Relaxed structures: F-43m InSb(110) on Pna21 CdP2(010)

5 cells of InSb(110) on 3 of CdP2(010), with [1-11] along [101]; the film is strained by +3.5% and −1.3% in the plane and −1.1% along its normal. The learned potential PET-MAD placed the film on the substrate, for up to three pairs of terminations. DFT then relaxed up to 6 Å on each side of the interface, with the rest of the substrate held and the rest of the film rigid, and the same atoms of each slab alone.

The interface (42 Cd, 50 In, 84 P and 50 Sb atoms), relaxed in r2SCAN+rVV10:
226
Lattice="5.1701 9.9192 0 -10.3401 9.9192 0 0 0 56" pbc="T T F"
Cd -0.134 1.208 6.965
Cd -5.304 11.127 6.965
Cd -0.134 11.127 6.965
P -7.184 9.587 7.388
P -2.014 9.587 7.388
P 3.156 9.587 7.388
P -8.476 11.086 8.447
P -3.306 11.086 8.447
P 1.864 11.086 8.447
P -5.917 8.567 8.846
P -0.747 8.567 8.846
P 4.423 8.567 8.846
Cd -2.782 3.349 9.613
Cd -7.952 13.268 9.613
Cd -2.782 13.268 9.613
P -9.641 9.915 9.89
P -4.471 9.915 9.89
P 0.699 9.915 9.89
P -4.505 5.179 10.008
P 0.666 5.179 10.008
P -4.505 15.098 10.008
Cd -7.695 8.373 10.718
Cd -2.525 8.373 10.718
Cd 2.645 8.373 10.718
P -0.75 3.811 11.059
P -5.921 13.73 11.059
P -0.75 13.73 11.059
P -3.405 6.154 11.614
P 1.765 6.154 11.614
P -3.405 16.074 11.614
Cd -0.015 1.514 11.868
Cd -5.185 11.433 11.868
Cd -0.015 11.433 11.868
P -1.828 4.927 12.575
P -6.998 14.847 12.575
P -1.828 14.847 12.575
P -6.983 9.857 12.789
P -1.813 9.857 12.789
P 3.357 9.857 12.789
Cd -5.167 6.48 13.474
Cd 0.003 6.48 13.474
Cd -5.167 16.4 13.474
P -8.55 11.105 13.697
P -3.38 11.105 13.697
P 1.79 11.105 13.697
P -5.965 8.733 14.332
P -0.795 8.733 14.332
P 4.375 8.733 14.332
Cd -2.582 3.439 14.556
Cd -7.752 13.358 14.556
Cd -2.582 13.358 14.556
P -9.568 9.981 15.241
P -4.398 9.981 15.241
P 0.772 9.981 15.241
P -4.398 5.022 15.49
P 0.772 5.022 15.49
P -4.398 14.941 15.49
Cd -7.752 8.398 16.175
Cd -2.582 8.398 16.175
Cd 2.588 8.398 16.175
P -0.795 3.774 16.399
P -5.965 13.693 16.399
P -0.795 13.693 16.399
P -3.38 6.145 17.034
P 1.79 6.145 17.034
P -3.38 16.065 17.034
Cd 0.003 1.521 17.257
Cd -5.167 11.44 17.257
Cd 0.003 11.44 17.257
P -1.813 4.897 17.942
P -6.983 14.817 17.942
P -1.813 14.817 17.942
P -6.983 9.857 18.191
P -1.813 9.857 18.191
P 3.357 9.857 18.191
Cd -5.167 6.48 18.876
Cd 0.003 6.48 18.876
Cd -5.167 16.4 18.876
P -8.55 11.105 19.1
P -3.38 11.105 19.1
P 1.79 11.105 19.1
P -5.965 8.733 19.735
P -0.795 8.733 19.735
P 4.375 8.733 19.735
Cd -2.582 3.439 19.959
Cd -7.752 13.358 19.959
Cd -2.582 13.358 19.959
P 0.767 9.98 20.644
P -9.57 10.006 20.668
P -4.441 10.014 20.651
P 0.751 4.99 20.879
P -4.376 5.061 20.874
P -4.422 14.929 20.918
Cd -2.629 8.449 21.525
Cd -7.762 8.401 21.565
Cd 2.578 8.393 21.55
P -6.011 13.649 21.806
P -0.827 13.803 21.81
P -0.805 3.755 21.877
P 1.863 6.08 22.394
P -3.275 6.153 22.394
P -3.379 16.058 22.464
Cd 0.075 11.582 22.561
Cd -5.197 11.443 22.742
Cd 0.128 1.528 22.81
P -1.99 10.151 23.376
P -7.165 14.522 23.439
P -1.853 4.822 23.48
P 3.305 9.931 23.529
P -1.879 14.739 23.476
Cd -0.186 6.744 23.746
P -6.923 9.739 23.681
Cd -5.238 6.621 23.914
Cd -5.468 16.332 23.891
P 1.905 11.465 24.371
P -3.362 11.423 24.569
P -0.774 9.015 24.742
P -8.489 10.871 24.728
P 4.147 8.564 25.008
P -5.861 8.685 25.264
P 0.46 10.579 25.742
P -9.426 9.264 25.886
P -4.291 10.16 26.066
Cd -2.698 17.142 26.296
Cd 2.159 8.985 26.499
Cd -2.355 8.654 26.676
Sb -7.719 12.691 27.674
Sb -3.387 14.661 27.783
In -4.983 11.933 27.89
Sb -4.238 6.596 28.032
In -9.097 10.279 28.31
Sb 3.643 10.824 28.274
Sb -0.166 8.236 28.528
In -0.705 14.258 28.511
In -1.74 6.018 29.139
In 2.65 8.402 29.299
Sb -3.982 10.602 30.346
In -8.086 13.637 30.295
In -5.174 8.001 30.427
Sb -8.015 8.552 30.389
In -3.961 15.865 30.377
In -1.216 9.939 30.542
Sb 0.123 12.441 30.501
In 2.882 11.959 30.682
Sb -6.805 16.164 30.722
Sb -0.567 4.225 30.811
In -1.58 5.973 32.805
Sb -4.394 6.482 32.805
In 2.556 7.957 32.805
Sb -0.258 8.466 32.805
In -8.818 9.941 32.805
Sb 3.878 10.45 32.805
In -4.682 11.924 32.805
Sb -7.496 12.434 32.805
In -0.546 13.908 32.805
Sb -3.36 14.417 32.805
In 2.039 3.989 35.088
Sb -0.775 4.498 35.088
Sb 3.361 6.482 35.088
In -5.199 7.957 35.088
Sb -8.013 8.466 35.088
In -1.063 9.941 35.088
Sb -3.877 10.45 35.088
In 3.073 11.924 35.088
Sb 0.259 12.434 35.088
In -4.165 15.892 35.088
In -1.58 5.973 37.372
Sb -4.394 6.482 37.372
In 2.556 7.957 37.372
Sb -0.258 8.466 37.372
In -8.818 9.941 37.372
Sb 3.878 10.45 37.372
In -4.682 11.924 37.372
Sb -7.496 12.434 37.372
In -0.546 13.908 37.372
Sb -3.36 14.417 37.372
In 2.039 3.989 39.656
Sb -0.775 4.498 39.656
Sb 3.361 6.482 39.656
In -5.199 7.957 39.656
Sb -8.013 8.466 39.656
In -1.063 9.941 39.656
Sb -3.877 10.45 39.656
In 3.073 11.924 39.656
Sb 0.259 12.434 39.656
In -4.165 15.892 39.656
In -1.58 5.973 41.939
Sb -4.394 6.482 41.939
In 2.556 7.957 41.939
Sb -0.258 8.466 41.939
In -8.818 9.941 41.939
Sb 3.878 10.45 41.939
In -4.682 11.924 41.939
Sb -7.496 12.434 41.939
In -0.546 13.908 41.939
Sb -3.36 14.417 41.939
In 2.039 3.989 44.223
Sb -0.775 4.498 44.223
Sb 3.361 6.482 44.223
In -5.199 7.957 44.223
Sb -8.013 8.466 44.223
In -1.063 9.941 44.223
Sb -3.877 10.45 44.223
In 3.073 11.924 44.223
Sb 0.259 12.434 44.223
In -4.165 15.892 44.223
Sb -4.364 6.441 46.48
Sb -0.228 8.425 46.48
Sb 3.908 10.409 46.48
Sb -7.466 12.393 46.48
Sb -3.33 14.377 46.48
In -1.551 5.935 46.563
In 2.585 7.919 46.563
In -8.789 9.903 46.563
In -4.653 11.887 46.563
In -0.517 13.871 46.563
In -2.313 2.429 48.199
In 1.823 4.413 48.199
In -5.415 8.38 48.199
In -1.278 10.364 48.199
In -4.381 16.316 48.199
Sb -0.845 4.662 49.021
Sb 3.291 6.646 49.021
Sb -8.083 8.63 49.021
Sb -3.947 10.614 49.021
Sb 0.189 12.598 49.021

The strained slab of F-43m InSb(110) alone (50 In and 50 Sb atoms), relaxed in r2SCAN+rVV10:
100
Lattice="5.1701 9.9192 0 -10.3401 9.9192 0 0 0 34.56" pbc="T T F"
Sb -4.487 6.67 6.756
Sb -0.351 8.652 6.757
Sb 3.784 10.637 6.756
Sb -7.589 12.619 6.758
Sb -3.452 14.604 6.757
In -1.813 6.411 7.588
In 2.323 8.395 7.588
In -9.052 10.378 7.588
In -4.914 12.363 7.589
In -0.778 14.347 7.588
In 2.048 3.954 9.217
In -5.189 7.921 9.216
In -1.053 9.905 9.216
In 3.083 11.888 9.216
In -4.155 15.856 9.216
Sb -0.765 4.468 9.316
Sb -8.002 8.436 9.316
Sb -3.866 10.42 9.316
Sb 0.27 12.404 9.316
Sb -6.968 16.372 9.316
In -1.601 5.989 11.571
Sb -4.415 6.498 11.571
In 2.536 7.972 11.571
Sb -0.279 8.482 11.571
In -8.839 9.956 11.571
Sb 3.857 10.466 11.571
In -4.703 11.94 11.571
Sb -7.517 12.449 11.571
In -0.567 13.924 11.571
Sb -3.381 14.433 11.571
In 2.018 4.005 13.854
Sb -0.796 4.514 13.854
Sb 3.34 6.498 13.854
In -5.22 7.972 13.854
Sb -8.034 8.482 13.854
In -1.084 9.956 13.854
Sb -3.898 10.466 13.854
In 3.053 11.94 13.854
Sb 0.238 12.449 13.854
In -4.186 15.908 13.854
In -1.601 5.989 16.138
Sb -4.415 6.498 16.138
In 2.536 7.972 16.138
Sb -0.279 8.482 16.138
In -8.839 9.956 16.138
Sb 3.857 10.466 16.138
In -4.703 11.94 16.138
Sb -7.517 12.449 16.138
In -0.567 13.924 16.138
Sb -3.381 14.433 16.138
In 2.018 4.005 18.422
Sb -0.796 4.514 18.421
Sb 3.34 6.498 18.421
In -5.22 7.972 18.422
Sb -8.034 8.482 18.421
In -1.084 9.956 18.422
Sb -3.898 10.466 18.421
In 3.053 11.94 18.422
Sb 0.238 12.449 18.421
In -4.186 15.908 18.422
In -1.601 5.989 20.705
Sb -4.415 6.498 20.705
In 2.536 7.972 20.705
Sb -0.279 8.482 20.705
In -8.839 9.956 20.705
Sb 3.857 10.466 20.705
In -4.703 11.94 20.705
Sb -7.517 12.449 20.705
In -0.567 13.924 20.705
Sb -3.381 14.433 20.705
In 2.018 4.005 22.989
Sb -0.796 4.514 22.989
Sb 3.34 6.498 22.989
In -5.22 7.972 22.989
Sb -8.034 8.482 22.989
In -1.084 9.956 22.989
Sb -3.898 10.466 22.989
In 3.053 11.94 22.989
Sb 0.238 12.449 22.989
In -4.186 15.908 22.989
Sb -4.385 6.457 25.246
Sb -0.249 8.441 25.246
Sb 3.887 10.425 25.246
Sb -7.487 12.409 25.246
Sb -3.351 14.392 25.246
In -1.572 5.951 25.329
In 2.564 7.935 25.329
In -8.81 9.919 25.329
In -4.674 11.903 25.329
In -0.538 13.886 25.329
In -2.333 2.445 26.965
In 1.803 4.429 26.965
In -5.436 8.396 26.965
In -1.299 10.38 26.965
In -4.402 16.332 26.965
Sb -0.866 4.678 27.787
Sb 3.27 6.662 27.787
Sb -8.104 8.646 27.787
Sb -3.968 10.63 27.787
Sb 0.168 12.614 27.787
